Relaxed structures: P-3m1 SnSe2(0001) on Pnma TaVO5(100)

6 cells of SnSe2(0001) on 2 of TaVO5(100), with [1-100] along [001]; the film is strained by +4.7% and −3.7% in the plane and −0.1% along its normal. The learned potential PET-MAD placed the film on the substrate, for up to three pairs of terminations. DFT then relaxed up to 6 Å on each side of the interface, with the rest of the substrate held and the rest of the film rigid, and the same atoms of each slab alone.

The interface (80 O, 48 Se, 24 Sn, 16 Ta and 16 V atoms), relaxed in r2SCAN+rVV10:
184
Lattice="0 6.9512 0 -11.0792 0 0 0 0 61.44" pbc="T T F"
O -6.916 6.663 6.558
O -1.376 6.663 6.558
V -6.935 0.295 8.017
V -1.396 0.295 8.017
O -11.05 1.33 8.243
O -8.383 1.305 8.215
O -5.51 1.33 8.243
O -2.844 1.305 8.215
O -6.934 5.915 9.186
O -1.394 5.915 9.186
Ta -9.697 2.151 9.323
Ta -4.157 2.151 9.323
O -11.028 3.513 9.745
O -8.341 3.493 9.727
O -5.488 3.513 9.745
O -2.801 3.493 9.727
Ta -6.926 4.488 10.48
Ta -1.387 4.488 10.48
O -9.687 1.106 10.825
O -4.147 1.106 10.825
O -8.339 5.681 11.475
O -5.55 5.71 11.485
O -2.8 5.681 11.475
O -0.01 5.71 11.485
V -9.703 6.563 11.793
V -4.164 6.563 11.793
O -6.928 3.55 12.264
O -1.388 3.55 12.264
O -9.694 0.178 13.387
O -4.155 0.178 13.387
V -6.925 3.281 13.972
V -1.385 3.281 13.972
O -11.072 2.395 14.36
O -8.316 2.395 14.36
O -5.533 2.395 14.36
O -2.777 2.395 14.36
O -6.925 4.744 14.857
O -1.385 4.744 14.857
Ta -9.694 1.099 15.116
Ta -4.155 1.099 15.116
O -8.309 0 15.809
O -5.54 0 15.809
O -2.77 0 15.809
O 0 0 15.809
Ta -6.925 5.852 16.503
Ta -1.385 5.852 16.503
O -9.694 2.207 16.762
O -4.155 2.207 16.762
O -8.302 4.556 17.259
O -5.547 4.556 17.259
O -2.763 4.556 17.259
O -0.007 4.556 17.259
V -9.694 3.67 17.647
V -4.155 3.67 17.647
O -6.925 6.773 18.232
O -1.385 6.773 18.232
O -9.694 3.298 19.33
O -4.155 3.298 19.33
V -6.925 0.195 19.915
V -1.385 0.195 19.915
O -11.072 1.08 20.304
O -8.316 1.08 20.304
O -5.533 1.08 20.304
O -2.777 1.08 20.304
O -6.925 5.682 20.8
O -1.385 5.682 20.8
Ta -9.694 2.377 21.059
Ta -4.155 2.377 21.059
O -8.309 3.476 21.753
O -5.54 3.476 21.753
O -2.77 3.476 21.753
O 0 3.476 21.753
Ta -6.925 4.574 22.446
Ta -1.385 4.574 22.446
O -9.694 1.269 22.706
O -4.155 1.269 22.706
O -8.302 5.871 23.202
O -5.547 5.871 23.202
O -2.763 5.871 23.202
O -0.007 5.871 23.202
V -9.694 6.756 23.59
V -4.155 6.756 23.59
O -6.925 3.654 24.175
O -1.385 3.654 24.175
O -9.704 0.14 25.283
O -4.161 0.086 25.296
V -7.048 3.112 25.778
V -1.522 3.125 25.778
O -2.986 2.368 25.991
O -5.824 2.045 26.11
O -8.546 2.45 26.085
O -0.243 2.157 26.204
O -6.837 4.609 26.725
O -1.508 4.647 26.711
Ta -9.753 1.048 27.088
Ta -4.221 1.053 27.052
O -8.209 0.163 27.726
O -2.694 0.212 27.784
O -11.073 6.866 27.806
O -5.509 6.897 27.864
Ta -6.982 5.67 28.218
Ta -1.496 5.685 28.223
O -4.337 2.52 28.292
O -9.841 2.372 28.476
O -8.502 4.856 29.073
O -2.961 4.893 29.195
O -0.285 4.723 29.361
V -9.851 3.816 29.508
V -4.323 3.81 29.497
O -5.832 4.752 29.454
O -4.162 3.121 30.905
O -9.677 3.386 31.013
Se -9.721 1.36 33.246
Se -6.036 1.417 33.216
Se -2.321 1.416 33.218
Se -7.856 4.905 33.235
Se -0.5 4.902 33.237
Se -4.177 4.958 33.255
Sn -7.869 2.575 34.785
Sn -4.179 2.592 34.763
Sn -0.489 2.574 34.79
Sn -9.718 6.054 34.807
Sn -6.029 6.068 34.826
Sn -2.328 6.068 34.828
Se -7.874 0.275 36.384
Se -4.179 0.307 36.373
Se -0.482 0.273 36.386
Se -9.717 3.731 36.355
Se -6.02 3.734 36.357
Se -2.34 3.735 36.359
Se -9.718 1.449 39.41
Se -6.025 1.449 39.41
Se -2.332 1.449 39.41
Se -7.871 4.925 39.41
Se -4.178 4.925 39.41
Se -0.485 4.925 39.41
Sn -7.872 2.594 40.983
Sn -4.179 2.594 40.983
Sn -0.486 2.594 40.983
Sn -9.718 6.069 40.983
Sn -6.025 6.069 40.983
Sn -2.332 6.069 40.983
Se -7.871 0.265 42.555
Se -4.178 0.265 42.555
Se -0.485 0.265 42.555
Se -9.717 3.74 42.555
Se -6.024 3.74 42.555
Se -2.331 3.74 42.555
Se -9.718 1.449 45.627
Se -6.025 1.449 45.627
Se -2.332 1.449 45.627
Se -7.871 4.925 45.627
Se -4.178 4.925 45.627
Se -0.485 4.925 45.627
Sn -7.872 2.594 47.2
Sn -4.179 2.594 47.2
Sn -0.486 2.594 47.2
Sn -9.718 6.069 47.2
Sn -6.025 6.069 47.2
Sn -2.332 6.069 47.2
Se -7.871 0.265 48.772
Se -4.178 0.265 48.772
Se -0.485 0.265 48.772
Se -9.717 3.74 48.772
Se -6.024 3.74 48.772
Se -2.331 3.74 48.772
Se -9.709 1.435 51.786
Se -6.016 1.435 51.786
Se -2.323 1.435 51.786
Se -7.863 4.911 51.786
Se -4.17 4.911 51.786
Se -0.477 4.911 51.786
Sn -7.86 2.579 53.357
Sn -4.167 2.579 53.357
Sn -0.473 2.579 53.357
Sn -9.706 6.054 53.357
Sn -6.013 6.054 53.357
Sn -2.32 6.054 53.357
Se -7.858 0.25 54.921
Se -4.165 0.25 54.921
Se -0.472 0.25 54.921
Se -9.705 3.726 54.921
Se -6.012 3.726 54.921
Se -2.319 3.726 54.921

The strained slab of P-3m1 SnSe2(0001) alone (48 Se and 24 Sn atoms), relaxed in r2SCAN+rVV10:
72
Lattice="0 6.9512 0 -11.0792 0 0 0 0 35.84" pbc="T T F"
Se -9.715 1.419 7.091
Se -6.022 1.419 7.091
Se -2.329 1.419 7.091
Se -7.868 4.895 7.09
Se -4.175 4.895 7.09
Se -0.482 4.895 7.09
Sn -7.868 2.565 8.653
Sn -4.175 2.565 8.653
Sn -0.482 2.565 8.653
Sn -9.714 6.04 8.653
Sn -6.021 6.04 8.653
Sn -2.328 6.04 8.653
Se -7.868 0.231 10.224
Se -4.175 0.231 10.224
Se -0.482 0.231 10.224
Se -9.715 3.706 10.225
Se -6.022 3.706 10.225
Se -2.329 3.706 10.225
Se -9.717 1.402 13.239
Se -6.024 1.402 13.239
Se -2.331 1.402 13.239
Se -7.87 4.878 13.239
Se -4.177 4.878 13.239
Se -0.484 4.878 13.239
Sn -7.87 2.547 14.812
Sn -4.178 2.547 14.812
Sn -0.484 2.547 14.812
Sn -9.717 6.022 14.812
Sn -6.024 6.022 14.812
Sn -2.331 6.022 14.812
Se -7.87 0.217 16.384
Se -4.177 0.217 16.384
Se -0.484 0.217 16.384
Se -9.716 3.693 16.384
Se -6.023 3.693 16.384
Se -2.33 3.693 16.384
Se -9.717 1.402 19.456
Se -6.024 1.402 19.456
Se -2.331 1.402 19.456
Se -7.87 4.878 19.456
Se -4.177 4.878 19.456
Se -0.484 4.878 19.456
Sn -7.87 2.547 21.029
Sn -4.178 2.547 21.029
Sn -0.484 2.547 21.029
Sn -9.717 6.022 21.029
Sn -6.024 6.022 21.029
Sn -2.331 6.022 21.029
Se -7.87 0.217 22.601
Se -4.177 0.217 22.601
Se -0.484 0.217 22.601
Se -9.716 3.693 22.601
Se -6.023 3.693 22.601
Se -2.33 3.693 22.601
Se -9.708 1.388 25.615
Se -6.015 1.388 25.615
Se -2.322 1.388 25.615
Se -7.862 4.864 25.615
Se -4.168 4.864 25.615
Se -0.475 4.864 25.615
Sn -7.858 2.531 27.186
Sn -4.165 2.531 27.186
Sn -0.472 2.531 27.186
Sn -9.705 6.007 27.186
Sn -6.012 6.007 27.186
Sn -2.319 6.007 27.186
Se -7.857 0.203 28.75
Se -4.164 0.203 28.75
Se -0.471 0.203 28.75
Se -9.704 3.678 28.75
Se -6.011 3.678 28.75
Se -2.317 3.678 28.75
